Relaxed structures: amorphous SiO2/HfO2 with an oxide layer of 50% Nd and 50% Rb

Each slab has the added oxide between SiO2 below and HfO2 above. Learned potentials melted, quenched and relaxed it. DFT then relaxed only its middle, for up to 12 steps.

A slab (Hf24Nd4O104Rb4Si24), relaxed in r2SCAN:
160
Lattice="10.5 0 0 0 10.5 0 0 0 30" pbc="T T F"
O 0.84 8.941 5.485
O 9.098 7.178 5.727
O 3.725 9.862 5.748
O 5.346 7.885 5.804
O 6.382 10.398 5.939
O 8.989 4.465 5.989
O 1.665 0.791 6.052
O 8.192 1.866 6.145
O 2.261 3.598 6.216
O 4.191 5.452 6.18
O 6.791 5.821 6.205
Si 2.143 9.735 6.189
Si 9.937 8.491 6.264
Si 5.168 9.394 6.372
O 8.937 9.77 6.354
Si 8.383 5.905 6.474
Si 5.375 6.476 6.603
Si 7.77 0.373 6.653
Si 1.586 2.216 6.814
Si 9.028 3.075 6.841
O 0.037 2.566 7.02
Si 2.922 4.879 7.008
O 1.899 6.135 7.247
O 2.336 8.826 7.55
O 10.449 7.977 7.718
Si 1.474 7.513 8.027
O 5.347 9.317 8
O 8.534 5.994 8.099
O 7.542 0.557 8.248
O 2.355 1.893 8.2
O 5.153 6.781 8.2
O 8.458 3.424 8.339
O 3.437 4.273 8.439
Si 5.214 8.133 9.115
Si 8.52 4.809 9.21
Si 2.932 2.97 9.254
O 1.452 7.279 9.617
Si 7.351 0.628 9.847
O 6.704 7.924 9.821
O 9.899 4.469 9.995
O 4.033 2.354 10.229
O 1.746 3.569 10.209
O 7.524 5.461 10.299
O 4.249 8.524 10.355
O 6.005 10.438 10.406
O 7.293 2.128 10.508
O 9.34 7.484 10.488
O 8.612 10.368 10.492
O 10.415 1.77 10.597
O 0.542 9.563 10.57
Si 7.783 7.058 10.675
Si 0.26 3.357 10.792
Si 0.434 7.907 10.789
Si 10.072 0.245 11.055
Si 4.94 9.678 11.35
Rb 3.111 5.768 11.642
Si 3.94 1.941 11.838
O 3.893 0.278 11.86
Si 6.971 2.353 12.094
O 7.434 7.195 12.249
O 0.962 7.446 12.186
O 0.002 3.785 12.349
O 5.407 2.458 12.395
O 7.822 3.633 12.616
O 10.019 0.21 12.705
O 2.74 2.479 12.661
O 5.557 8.98 12.667
O 7.526 1.056 12.936
Si 6.221 7.584 13.271
Si 9.241 3.799 13.393
O 5.081 6.485 13.486
Si 8.917 0.828 13.742
Rb 9.73 7.918 14.089
O 9.454 2.339 14.208
Rb 2.267 0.055 14.4
O 9.305 4.965 14.461
O 6.872 7.9 14.717
Rb 1.734 3.601 14.77
O 8.782 10.47 15.069
O 4.189 4.052 15.597
Nd 5.136 6.069 15.773
O 4.536 0.791 15.89
Nd 6.427 9.973 15.883
O 7.013 1.791 15.981
Hf 5.228 2.551 16.331
Nd 9.182 1.98 16.645
O 6.708 4.702 16.69
Nd 9.088 5.633 16.672
O 0.788 1.123 16.781
O 5.256 8.223 16.94
O 0.098 4.023 17.034
O 0.041 7.407 16.967
O 7.33 9.472 18.246
O 5.217 2.833 18.332
O 8.071 3.162 18.37
O 2.353 6.104 18.42
O 2.514 2.646 18.479
O 5.076 6.02 18.484
O 7.648 6.37 18.51
Hf 0.963 7.673 18.65
Hf 6.098 7.836 18.638
O 1.916 9.576 18.617
Hf 1.133 1.028 18.651
Hf 1.244 4.298 18.672
Hf 6.394 4.434 18.746
O 9.621 0.673 19.028
O 10.367 5.756 19.223
O 0.174 2.839 19.6
O 9.84 8.243 19.777
O 4.611 0.677 19.866
Hf 8.416 9.762 19.882
Hf 3.875 2.541 19.997
Hf 3.649 6.085 20.049
O 4.636 8.086 19.964
Hf 8.787 2.551 20.075
Hf 3.363 9.684 20.132
Hf 8.784 6.444 20.156
O 4.893 4.35 20.316
O 2.303 4.489 20.516
O 7.76 4.49 20.495
O 7.381 7.986 20.543
O 2.174 0.932 20.564
O 7.576 0.982 20.586
O 2.188 7.782 20.551
O 3.433 2.689 22.202
O 8.682 2.7 22.194
O 3.435 6.195 22.201
O 8.685 6.186 22.194
O 3.431 9.691 22.202
O 8.68 9.688 22.193
O 0.908 2.693 22.388
O 6.155 2.693 22.389
O 0.911 6.194 22.393
O 6.158 6.192 22.386
O 0.905 9.693 22.388
O 6.154 9.693 22.389
Hf 2.025 0.943 22.684
Hf 7.271 0.943 22.677
Hf 2.027 4.443 22.684
Hf 7.279 4.442 22.679
Hf 2.027 7.944 22.686
Hf 7.274 7.943 22.676
Hf 4.693 2.691 23.784
Hf 9.94 2.692 23.778
Hf 4.695 6.191 23.782
Hf 9.94 6.19 23.78
Hf 4.69 9.691 23.785
Hf 9.938 9.691 23.777
O 8.648 0.944 24.142
O 8.649 7.94 24.146
O 0.588 0.942 24.206
O 3.399 0.941 24.156
O 5.841 0.942 24.209
O 0.593 4.44 24.208
O 3.404 4.444 24.154
O 5.846 4.441 24.207
O 8.651 4.444 24.155
O 0.59 7.944 24.209
O 3.401 7.944 24.157
O 5.844 7.941 24.205

A slab (Hf24Nd4O104Rb4Si24), relaxed in r2SCAN:
160
Lattice="10.5 0 0 0 10.5 0 0 0 29" pbc="T T F"
O 9.739 0.756 5.019
O 1.187 9.284 5.149
O 9.006 8.667 5.347
O 8.738 3.546 5.446
O 8.251 6.157 5.431
Si 10.173 9.781 5.605
O 3.973 8.956 5.748
O 2.245 6.961 5.806
O 6.047 0.08 5.864
Si 9.345 2.083 5.93
O 5.645 2.652 5.956
O 3.972 4.904 5.955
O 6.487 8.022 6.017
Si 2.411 8.58 6.021
Si 8.047 7.609 6.144
Si 8.325 4.835 6.368
Si 5.438 9.182 6.424
O 3.032 2.526 6.474
O 0.265 2.458 6.596
Si 4.377 3.445 6.587
Si 6.451 1.424 6.668
Si 2.793 5.747 6.734
O 8.058 1.578 6.79
Si 1.647 2.975 7.228
O 1.712 4.614 7.206
O 6.914 4.845 7.215
O 10.213 9.863 7.226
O 9.506 5.06 7.48
O 2.159 9.079 7.557
O 8.411 7.379 7.753
O 3.34 6.514 8.047
O 4.755 3.789 8.148
O 0.404 7.352 8.15
O 5.422 9.258 8.067
O 5.941 1.275 8.201
Si 0.667 8.96 8.17
Si 9.608 6.411 8.379
Si 6.05 4.673 8.595
O 1.731 2.239 8.658
Si 5.286 0.053 9.033
O 5.362 5.949 9.184
O 3.786 0.305 9.534
Rb 9.395 1.354 9.625
O 7.01 3.926 9.735
Si 3.588 6.241 9.749
O 0.554 9.477 9.671
Rb 6.931 7.81 9.879
Si 2.035 3.243 10.046
O 2.883 4.623 9.956
O 9.373 6.291 9.96
O 2.244 7.396 10.107
O 6.207 10.272 10.34
O 0.539 3.574 10.585
Si 1.41 8.551 10.802
Si 3.166 0.555 11.029
O 2.6 2.071 11.054
O 4.322 6.735 11.133
Si 7.217 3.475 11.3
O 6.763 1.924 11.451
O 2.225 9.818 11.483
Si 9.567 6.764 11.582
O 8.783 3.427 11.709
O 0.182 7.981 11.704
Si 6.056 0.527 11.806
O 4.425 0.574 12.061
Si 10.343 3.899 12.056
O 8.142 7.178 12.134
O 6.303 4.332 12.315
O 10.275 5.497 12.291
Nd 5.729 6.987 12.875
O 6.522 10.193 13.062
O 0.594 3.172 13.246
Si 5.674 3.93 13.845
O 4.963 2.508 13.97
O 4.636 5.163 14.053
O 4.403 8.373 14.216
Hf 4.73 10.332 14.427
Nd 2.634 3.057 14.583
O 6.987 4.108 14.809
O 2.967 0.575 14.863
O 6.883 6.779 14.877
Rb 8.461 8.965 14.935
Rb 9.209 2.551 15.464
Si 7.176 5.471 15.747
O 2.493 5.061 15.968
Nd 4.103 6.724 16.002
O 5.736 10.261 16.02
O 8.589 5.359 16.509
O 1.922 2.527 16.566
O 10 0.373 16.718
O 5.885 5.447 16.764
Nd 1.835 0.24 16.974
O 4.326 8.364 17.714
Hf 2.065 4.289 17.759
O 3.912 0.58 17.98
O 7.37 0.826 17.972
O 0.109 3.353 18
O 7.46 8.726 17.959
O 0.235 8.779 18.026
O 3.941 3.306 18.102
Hf 5.653 10.12 18.069
Hf 9.063 10.086 18.236
O 7.315 3.713 18.269
Hf 9.201 4.743 18.364
O 3.566 5.823 18.394
O 0.668 5.785 18.46
Hf 5.413 4.619 18.571
O 1.813 0.973 19.296
O 8.872 6.358 19.443
Hf 3.75 1.888 19.534
Hf 0.294 7.506 19.483
Hf 3.996 7.498 19.487
Hf 7.338 2.119 19.575
O 5.818 6.291 19.597
Hf 7.351 7.639 19.645
O 5.614 0.985 19.736
O 9.233 1.021 19.651
Hf 0.359 2.248 19.692
O 2.089 3.467 20.005
O 2.161 8.211 19.987
O 5.594 8.824 20.003
O 9.104 3.561 20.114
O 9.098 8.801 20.086
O 5.596 3.43 20.159
O 0.341 2.296 21.728
O 3.866 2.296 21.731
O 7.354 2.294 21.734
O 0.356 7.546 21.726
O 3.876 7.548 21.724
O 7.366 7.545 21.729
O 0.358 4.821 21.926
O 3.864 4.823 21.927
O 7.36 4.824 21.932
O 0.357 10.074 21.919
O 3.862 10.075 21.917
O 7.36 10.075 21.926
Hf 2.109 3.715 22.211
Hf 5.612 3.71 22.22
Hf 9.106 3.709 22.217
Hf 2.11 8.965 22.204
Hf 5.612 8.96 22.207
Hf 9.108 8.96 22.21
Hf 0.353 1.047 23.311
Hf 3.858 1.046 23.312
Hf 7.356 1.047 23.319
Hf 0.362 6.299 23.312
Hf 3.867 6.301 23.311
Hf 7.364 6.301 23.318
O 2.101 2.345 23.678
O 5.606 2.343 23.696
O 9.1 2.344 23.695
O 2.113 5.159 23.735
O 5.611 5.155 23.743
O 9.115 5.153 23.741
O 2.117 7.599 23.675
O 5.617 7.597 23.687
O 9.113 7.596 23.689
O 2.107 10.406 23.729
O 5.604 10.4 23.735
O 9.109 10.401 23.737

A slab (Hf24Nd4O104Rb4Si24), relaxed in r2SCAN:
160
Lattice="10.5 0 0 0 10.5 0 0 0 29" pbc="T T F"
O 0.157 7.94 5.121
O 8.508 2.124 5.154
O 2.84 7.321 5.204
O 8 7.351 5.164
O 0.565 1.267 5.308
O 2.162 9.77 5.318
O 5.884 2.443 5.393
O 5.411 6.386 5.369
O 3.276 1.653 5.524
O 7.429 4.682 5.522
O 9.048 9.944 5.519
Si 1.643 8.293 5.701
Si 9.534 1 5.787
Si 7.337 3.072 5.827
Si 6.974 6.236 5.84
Si 9.2 8.319 5.771
Si 1.981 0.748 5.933
Si 3.934 6.487 6.063
Si 4.66 1.943 6.343
O 3.195 5.057 6.288
O 4.979 0.571 7.159
O 1.437 8.235 7.298
O 9.583 1.3 7.39
O 7.467 2.858 7.435
O 4.41 3.12 7.432
O 7.012 6.582 7.441
O 9.196 7.953 7.373
O 4.149 7.168 7.505
O 1.915 0.639 7.579
Si 3.121 4.091 7.576
O 1.792 3.168 7.708
O 7.395 0.229 8.005
Si 8.22 1.629 8.193
Si 5.835 0.018 8.412
Si 8.152 7.243 8.402
Si 1.863 1.843 8.671
O 5.477 9.017 8.812
O 3.179 4.982 8.888
Si 4.46 7.781 8.93
Si 1.599 8.254 8.862
O 8.917 5.998 9.181
O 1.261 6.766 9.396
O 3.107 8.531 9.435
O 3.208 1.889 9.545
O 5.619 1.165 9.565
O 7.668 8.158 9.635
O 0.641 9.307 9.597
O 0.72 1.778 9.81
O 8.367 1.917 9.753
O 4.885 6.586 9.979
Si 3.982 5.212 10.246
Si 4.568 2.157 10.344
O 4.789 3.821 10.501
Si 9.079 5.531 10.735
O 8.342 4.151 11.013
Si 1.363 6.406 10.964
Si 8.364 2.545 11.248
O 0.141 5.407 11.226
Si 0.378 9.258 11.203
O 2.825 5.737 11.325
Si 7.934 8.228 11.269
O 9.311 9.103 11.415
Si 0.783 1.751 11.482
O 8.461 6.694 11.696
O 4.605 1.565 11.82
O 1.134 7.853 11.774
O 1 0.095 11.852
O 9.733 2.079 11.977
Rb 4.349 9.214 12.026
O 7.119 2.185 12.181
O 1.838 2.593 12.229
O 6.846 8.663 12.28
Si 5.736 1.869 13.04
O 5.732 0.42 13.742
O 5.133 3.037 13.912
O 9.712 4.686 14.047
Nd 9.682 7.017 13.999
Rb 3.087 1.134 14.083
O 9.52 9.528 14.095
Rb 2.675 4.528 14.416
Rb 6.716 4.895 14.474
Hf 9.8 2.965 14.871
Nd 7.407 9.891 14.86
O 1.006 7.598 15.135
O 8.179 1.918 15.174
O 0.983 1.994 15.209
O 7.936 7.516 15.2
Nd 0.624 9.902 15.44
O 9.81 3.424 16.849
O 6.303 0.83 16.924
O 2.886 0.857 16.947
O 2.672 6.01 16.869
O 2.579 8.76 16.943
O 6.495 8.77 16.927
O 9.906 0.837 17.017
O 2.925 3.339 17.033
O 6.467 6.033 16.951
O 9.806 6.141 16.954
O 9.862 8.726 17.019
O 6.3 3.331 17.084
Nd 4.557 7.343 17.116
Hf 7.992 2.029 17.3
Hf 1.075 7.245 17.256
Hf 8.079 7.297 17.262
Hf 1.206 2.056 17.355
Hf 4.614 2.065 17.451
Hf 2.82 4.743 18.531
Hf 9.813 4.755 18.542
Hf 6.35 4.745 18.559
Hf 2.836 9.945 18.566
Hf 6.336 9.957 18.563
Hf 9.831 9.973 18.624
O 4.566 5.774 18.744
O 1.132 0.596 18.791
O 4.597 0.619 18.83
O 8.062 0.602 18.756
O 1.06 5.83 18.805
O 8.101 5.856 18.828
O 1.044 3.32 18.945
O 8.149 3.315 18.944
O 4.583 3.288 19.039
O 1.071 8.545 19.007
O 4.583 8.625 18.979
O 8.091 8.573 18.985
O 2.838 4.458 20.683
O 6.336 4.465 20.68
O 9.837 4.459 20.678
O 2.839 9.706 20.682
O 6.337 9.713 20.678
O 9.834 9.709 20.679
O 2.836 1.929 20.874
O 6.336 1.937 20.872
O 9.837 1.932 20.874
O 2.836 7.179 20.876
O 6.336 7.186 20.879
O 9.837 7.181 20.869
Hf 1.088 3.046 21.164
Hf 4.586 3.049 21.164
Hf 8.087 3.05 21.161
Hf 1.087 8.295 21.161
Hf 4.585 8.298 21.166
Hf 8.087 8.3 21.162
Hf 2.836 0.459 22.266
Hf 6.336 0.463 22.262
Hf 9.835 0.461 22.264
Hf 2.836 5.709 22.267
Hf 6.336 5.713 22.267
Hf 9.836 5.712 22.261
O 1.086 4.416 22.635
O 4.587 4.417 22.639
O 8.087 4.418 22.635
O 1.085 9.665 22.633
O 4.588 9.667 22.639
O 8.086 9.668 22.637
O 1.086 1.607 22.693
O 4.585 1.609 22.69
O 8.085 1.61 22.688
O 1.083 6.858 22.69
O 4.584 6.859 22.694
O 8.089 6.86 22.689

A slab (Hf24Nd4O104Rb4Si24), relaxed in r2SCAN:
160
Lattice="10.5 0 0 0 10.5 0 0 0 30" pbc="T T F"
O 2.934 7.616 5.373
O 2.021 5.082 5.526
O 2.283 10.496 5.741
O 10.009 3.853 5.892
O 4.697 5.555 5.931
O 1.854 2.555 6.146
O 7.084 4.106 6.147
Si 3.159 6.142 6.057
Si 1.091 3.98 6.325
Si 2.674 8.983 6.255
O 6.705 0.15 6.505
Si 2.622 1.268 6.725
O 4.266 1.364 6.712
Si 8.585 3.684 6.738
O 9.384 10.019 6.702
Si 6.032 5.204 6.821
O 4.204 9.258 6.832
Si 5.177 0.056 7.112
O 8.49 2.088 7.082
O 6.965 6.523 7.074
O 1.292 8.655 7.086
Si 8.154 0.487 7.233
O 9.471 7.399 7.305
Si 10.236 8.835 7.497
O 2.877 6.383 7.644
O 1.141 4.42 7.891
O 8.774 4.814 7.918
Si 8.352 6.4 7.937
O 2.164 1.002 8.284
O 5.543 4.683 8.295
Si 2.068 5.465 8.707
O 5.476 10.496 8.675
O 8.065 0.122 8.811
O 10.206 9.215 9.078
O 8.116 6.686 9.515
O 3.046 9.207 9.518
Si 2.939 0.363 9.6
O 3.206 4.732 9.586
Si 4.714 5.347 9.628
O 0.935 6.207 9.556
Rb 6.626 2.238 9.798
Si 9.056 9.976 9.933
O 4.448 6.961 10.01
O 3.984 1.301 10.501
O 1.677 0.53 10.589
Si 3.373 8.067 10.605
O 8.216 8.932 10.822
O 5.484 4.708 10.875
O 9.676 0.495 11.041
Si 8.385 7.325 10.982
Si 0.849 6.326 11.164
O 2.137 7.308 11.398
O 9.919 7.002 11.513
Si 0.635 0.701 11.748
O 0.997 4.912 11.941
O 3.868 8.961 11.913
Si 4.265 1.557 12.076
O 7.369 6.904 12.134
O 5.749 1.028 12.434
O 0.731 2.18 12.39
O 4.16 3.129 12.495
Si 5.182 4.433 12.471
O 9.237 3.856 12.614
O 1.137 9.97 12.785
Si 0.356 3.702 12.887
O 6.63 3.896 12.963
Si 2.764 9.669 13.031
O 3.291 0.722 13.077
O 4.566 5.703 13.232
Nd 5.751 7.852 13.332
O 7.992 1.619 13.396
Si 8.021 3.253 13.501
Si 6.578 0.929 13.861
Rb 9.05 6.481 14.344
O 3.089 8.786 14.299
O 6.593 9.87 14.313
O 0.753 3.889 14.409
O 8.212 3.681 15.025
O 5.97 1.806 15.095
Rb 3.239 2.374 15.346
Nd 3.271 6.679 15.414
O 6.061 6.9 15.351
O 1.06 6.729 15.646
Rb 0.749 9.476 16.159
Hf 6.998 3.088 16.535
O 2.862 4.724 16.646
Nd 0.579 4.814 16.588
O 7.959 1.172 16.77
Nd 6.134 9.977 16.768
O 4.181 8.259 16.924
O 5.476 4.37 16.966
O 8.068 4.987 17.107
Hf 6.513 6.258 17.185
O 7.561 8.133 17.315
O 4.474 0.818 17.508
O 2.219 2.864 18.496
O 7.405 2.926 18.536
Hf 3.611 4.641 18.487
O 2.345 6.477 18.529
O 9.981 2.942 18.648
O 10.308 5.717 18.599
O 9.864 10.064 18.573
Hf 8.584 1.259 18.662
O 4.978 6.237 18.715
Hf 3.455 8.215 18.771
O 2.284 9.872 18.945
O 7.273 10.283 19.034
Hf 3.487 1.333 19.061
Hf 8.638 4.562 19.141
Hf 8.449 8.541 19.072
O 7.586 6.443 19.209
O 4.631 3.146 19.565
O 5.163 8.691 19.74
Hf 1.008 6.359 20.149
O 10.38 8.083 20.052
Hf 0.875 3.049 20.168
Hf 0.547 10.025 20.348
O 2.3 4.604 20.373
Hf 5.975 6.844 20.445
O 1.85 1.256 20.581
O 4.443 0.796 20.73
O 9.676 1.124 20.664
O 2.76 7.676 20.68
O 7.5 4.061 20.784
O 10.072 4.598 20.803
O 7.482 8.496 20.828
Hf 5.727 3.186 21.313
O 4.919 5.229 21.449
Hf 5.827 9.914 21.426
O 6.779 1.433 21.645
O 7.306 6.341 21.96
O 5.277 7.858 22.134
O 1.749 9.666 22.133
O 1.385 3.022 22.258
O 1.603 6.282 22.273
O 9.76 9.641 22.257
Hf 2.961 1.03 22.395
Hf 8.567 0.887 22.547
O 4.009 2.848 22.548
Hf 8.6 4.71 22.513
O 9.646 6.5 22.511
Hf 2.903 4.643 22.573
Hf 3.192 8.067 22.582
O 9.255 2.806 22.752
O 4.188 9.991 22.82
Hf 8.262 8.009 22.918
O 7.259 9.803 22.916
O 6.691 4.223 23.292
Hf 5.817 6.087 23.371
O 3.822 6.233 23.633
Hf 0.568 9.74 23.846
Hf 0.392 2.855 23.952
Hf 0.506 6.393 23.972
O 1.78 1.071 24.058
O 9.776 0.89 24.24
O 1.861 8.118 24.212
O 1.772 4.497 24.281
O 9.796 4.68 24.293
O 7.093 7.213 24.323
O 9.834 8.15 24.396

A slab (Hf24Nd4O104Rb4Si24), relaxed in r2SCAN:
160
Lattice="10.5 0 0 0 10.5 0 0 0 30" pbc="T T F"
O 0.076 7.246 5.41
O 2.615 6.814 5.586
O 7.717 6.801 5.94
O 3.907 4.44 5.991
O 5.443 2.107 6.077
O 6.523 4.466 6.128
O 1.752 9.341 6.052
O 3.986 0.092 6.237
O 5.176 6.732 6.229
Si 1.427 7.761 6.162
Si 9.23 7.217 6.34
Si 3.738 6.014 6.419
O 6.92 10.473 6.423
O 9.103 8.836 6.525
Si 5.208 3.607 6.554
Si 6.545 5.991 6.696
Si 5.449 0.635 6.756
Si 2.524 10.424 6.984
O 1.488 1.186 7.21
Si 8.323 10.082 7.193
O 9.348 0.839 7.395
O 10.342 3.313 7.424
O 9.539 5.99 7.384
O 1.266 7.563 7.779
Si 0.108 1.765 7.904
O 3.376 6.123 8.004
O 5.057 3.62 8.17
Si 10.142 4.735 8.204
O 6.45 5.825 8.346
O 5.37 0.556 8.376
O 2.964 9.984 8.503
O 7.96 9.428 8.62
O 1.083 5.178 8.815
Si 2.001 6.512 8.775
Si 5.653 4.68 9.234
Si 4.172 0.146 9.382
O 0.239 1.697 9.526
O 9.258 4.613 9.574
O 6.716 3.679 10.032
O 2.256 7.458 10.005
Si 8.008 8.882 10.136
O 4.774 9.479 10.242
O 3.833 1.387 10.341
O 4.712 5.21 10.454
O 6.753 7.923 10.596
O 9.461 8.22 10.582
O 7.92 10.247 10.962
Si 0.423 1.97 11.115
Si 9.641 4.629 11.144
O 0.319 3.56 11.425
Si 5.399 8.591 11.384
Si 2.612 7.171 11.535
Si 6.929 3.408 11.6
O 1.733 1.343 11.786
O 2.576 5.6 11.755
O 10.036 6.043 11.831
Si 3.345 1.731 11.867
Si 10.187 7.661 11.938
O 4.074 7.753 11.878
O 9.742 1.283 11.988
O 8.339 4.169 12.007
Si 4.106 4.8 12.033
O 7.161 1.878 12.112
O 3.396 3.315 12.059
Si 8.252 0.698 12.163
O 1.289 7.922 12.254
O 5.761 3.994 12.494
O 6.015 9.194 12.687
O 3.993 0.929 13.077
Rb 6.969 6.469 13.258
O 9.421 8.228 13.251
O 4.286 5.558 13.473
O 8.229 0.062 13.665
Nd 5.677 0.021 14.448
Rb 1.73 10.325 14.368
Rb 1.489 5.795 14.517
Si 8.703 9.143 14.457
Rb 9.045 2.842 14.631
O 7.386 8.424 14.987
Nd 5.035 4.078 15.06
O 6.335 2.074 15.268
O 9.768 9.537 15.585
O 3.054 4.367 15.987
O 4.247 9.449 16.027
O 6.407 5.679 16.185
O 0.351 3.854 16.389
O 2.856 1.469 16.661
O 6.963 10.342 16.708
Nd 6.028 8.04 16.966
Hf 6.601 1.751 17.238
Hf 2.214 3.235 17.275
O 7.987 3.343 17.347
O 5.286 3.384 17.371
Hf 3.529 10.306 17.646
Nd 9.167 9.845 17.815
Hf 6.446 4.848 17.986
Hf 9.814 4.005 18.066
O 1.586 9.961 18.207
O 0.536 2.241 18.272
O 4.951 1.036 18.446
O 5.026 6.219 18.424
O 1.006 5.134 18.625
O 8.371 5.521 18.641
O 7.767 8.235 18.568
O 8.126 1.168 18.658
O 4.604 8.815 18.759
O 2.885 2.981 19.398
O 10.336 8.218 19.656
O 6.284 3.354 19.817
Hf 1.206 6.488 20.043
Hf 8.316 6.989 20.013
Hf 4.495 7.218 20.028
Hf 4.657 2.079 20.097
O 9.702 3.264 20.13
O 2.54 8.112 20.096
Hf 1.283 9.617 20.096
Hf 1.039 2.295 20.166
Hf 7.898 2.241 20.254
O 10.323 0.595 20.564
O 2.739 0.679 20.601
O 6.45 6.422 20.613
O 3.029 5.793 20.66
O 9.925 5.921 20.748
O 6.362 0.945 20.753
O 1.187 1.974 22.296
O 4.678 1.974 22.295
O 8.184 1.97 22.293
O 1.191 7.222 22.277
O 4.674 7.222 22.278
O 8.184 7.216 22.275
O 1.186 4.692 22.488
O 4.686 4.693 22.489
O 8.185 4.687 22.479
O 1.189 9.946 22.479
O 4.684 9.947 22.479
O 8.186 9.942 22.472
Hf 2.936 0.565 22.776
Hf 6.436 0.56 22.771
Hf 9.937 0.559 22.771
Hf 2.935 5.809 22.767
Hf 6.436 5.804 22.762
Hf 9.936 5.803 22.762
Hf 1.186 3.223 23.883
Hf 4.685 3.223 23.882
Hf 8.186 3.22 23.879
Hf 1.188 8.47 23.863
Hf 4.684 8.471 23.864
Hf 8.186 8.468 23.858
O 6.436 1.924 24.248
O 2.934 7.177 24.242
O 6.434 7.175 24.229
O 9.937 7.172 24.23
O 2.935 1.927 24.258
O 9.935 1.922 24.251
O 2.936 4.372 24.302
O 6.439 4.369 24.301
O 9.932 4.368 24.3
O 2.936 9.62 24.295
O 6.438 9.615 24.29
O 9.934 9.613 24.288

A slab (Hf24Nd4O104Rb4Si24), relaxed in r2SCAN:
160
Lattice="10.5 0 0 0 10.5 0 0 0 29" pbc="T T F"
O 3.533 9.895 5.012
O 1.272 0.677 5.101
O 3.287 2.171 5.068
O 3.229 7.18 5.362
O 9.991 2.781 5.455
Si 2.821 0.724 5.615
O 2.45 4.68 5.579
O 9.232 0.253 5.804
O 5.011 3.895 5.756
Si 0.002 1.269 5.862
O 7.404 2.807 5.912
Si 3.462 3.5 5.975
Si 3.416 8.642 6.043
Si 2.376 6.126 6.273
Si 8.826 3.444 6.383
O 0.836 6.633 6.435
O 8.62 5.064 6.482
Si 6.089 3.212 6.759
O 1.993 8.897 6.839
O 7.237 9.408 6.93
O 4.726 8.61 6.976
Si 8.752 9.887 7.104
O 3.221 0.674 7.222
O 6.768 6.92 7.176
O 9.786 8.64 7.276
O 0.48 1.343 7.422
Si 0.744 7.982 7.365
O 5.498 1.942 7.582
O 3.233 3.182 7.574
Si 7.53 5.58 7.598
Si 6.188 8.374 7.594
O 6.457 4.384 7.811
O 3.021 6.167 7.788
O 9.069 2.975 7.925
Si 3.953 1.817 8.123
O 8.807 0.345 8.423
Si 9.789 1.639 8.482
O 1.091 7.656 8.883
O 8.317 5.908 8.999
Si 2.482 6.879 9.21
O 6.132 8.537 9.189
O 3.584 7.984 9.565
O 3.921 1.425 9.681
O 10.247 1.931 9.979
Si 4.966 8.328 10.303
Si 8.895 5.809 10.52
O 2.043 5.977 10.484
O 7.695 2.667 10.631
O 9.663 4.374 10.686
Si 9.266 2.843 10.949
Rb 2.239 3.377 10.93
O 10.034 6.868 10.929
O 4.839 9.736 11.081
Si 4.339 0.795 11.202
O 5.343 7.053 11.204
O 5.714 4.305 11.43
O 7.686 5.985 11.584
O 5.648 1.622 11.699
Si 1.005 6.663 11.683
Si 6.553 2.946 11.802
Rb 0.646 10.309 11.775
Si 6.108 5.824 11.957
O 3.133 0.993 12.19
O 1.627 7.99 12.193
O 9.679 2.244 12.37
O 0.78 5.564 12.868
O 7.441 3.194 13.14
O 1.681 3.197 13.492
O 5.717 5.966 13.488
Si 8.879 2.66 13.778
Rb 6.667 9.594 13.862
Si 0.81 4.384 14.035
O 5.064 2.977 14.33
O 9.705 3.984 14.286
Rb 3.143 7.516 14.465
O 8.777 1.351 14.648
Nd 3.165 1.807 14.561
Hf 5.453 4.685 15.046
O 4.228 10.361 15.056
O 1.229 5.079 15.436
O 8.541 8.425 15.631
Nd 9.804 6.571 15.844
Nd 9.973 10.247 15.941
O 1.391 1.254 15.985
O 7.174 4.878 15.976
O 3.803 4.968 16.003
O 0.874 8.32 16.027
O 5.313 8.298 16.214
Si 4.624 9.72 16.458
Hf 2.263 4.892 17.335
O 5.697 0.081 17.402
O 3.339 9.719 17.535
O 3.21 2.877 17.595
Nd 7.128 8.245 17.671
O 0.689 6.342 17.784
O 8.599 6.382 17.766
O 3.125 6.793 17.754
O 8.443 10.388 17.773
O 8.438 2.961 17.909
O 0.756 3.429 17.88
Hf 1.644 8.26 17.932
Hf 1.592 1.591 17.952
Hf 7.274 4.734 17.969
O 0.667 10.158 17.965
O 5.892 3.234 18.195
Hf 7.071 1.449 18.339
O 5.904 6.089 18.443
Hf 4.256 2.927 19.328
Hf 9.823 3.268 19.445
Hf 4.305 6.783 19.361
O 5.478 8.503 19.363
Hf 4.343 10.085 19.401
Hf 9.657 10.079 19.44
O 0.214 1.46 19.537
Hf 9.79 6.509 19.465
O 0.305 8.274 19.479
O 3.389 4.816 19.569
O 2.941 1.302 19.683
O 5.517 1.252 19.688
O 8.227 4.824 19.836
O 2.95 8.444 19.82
O 8.32 8.403 19.813
O 8.197 1.253 19.933
O 0.313 4.904 19.967
O 4.119 3.104 21.49
O 9.372 3.099 21.506
O 4.12 6.606 21.486
O 9.371 6.601 21.507
O 4.118 10.107 21.49
O 9.37 10.097 21.504
O 1.594 3.104 21.688
O 6.845 3.107 21.695
O 1.591 6.604 21.684
O 6.848 6.609 21.695
O 1.591 10.101 21.685
O 6.844 10.11 21.697
Hf 2.711 1.353 21.971
Hf 7.962 1.357 21.991
Hf 2.71 4.856 21.971
Hf 7.962 4.857 21.991
Hf 2.71 8.354 21.969
Hf 7.962 8.36 21.989
Hf 0.131 3.101 23.086
Hf 5.372 3.108 23.078
Hf 0.13 6.602 23.085
Hf 5.372 6.609 23.075
Hf 0.129 10.1 23.084
Hf 5.37 10.109 23.078
O 4.08 1.36 23.447
O 4.079 4.861 23.445
O 4.079 8.358 23.443
O 1.281 1.35 23.503
O 6.522 1.36 23.513
O 9.339 1.351 23.459
O 9.334 4.849 23.464
O 1.277 4.855 23.503
O 6.519 4.859 23.508
O 1.278 8.349 23.503
O 6.519 8.36 23.509
O 9.335 8.357 23.463
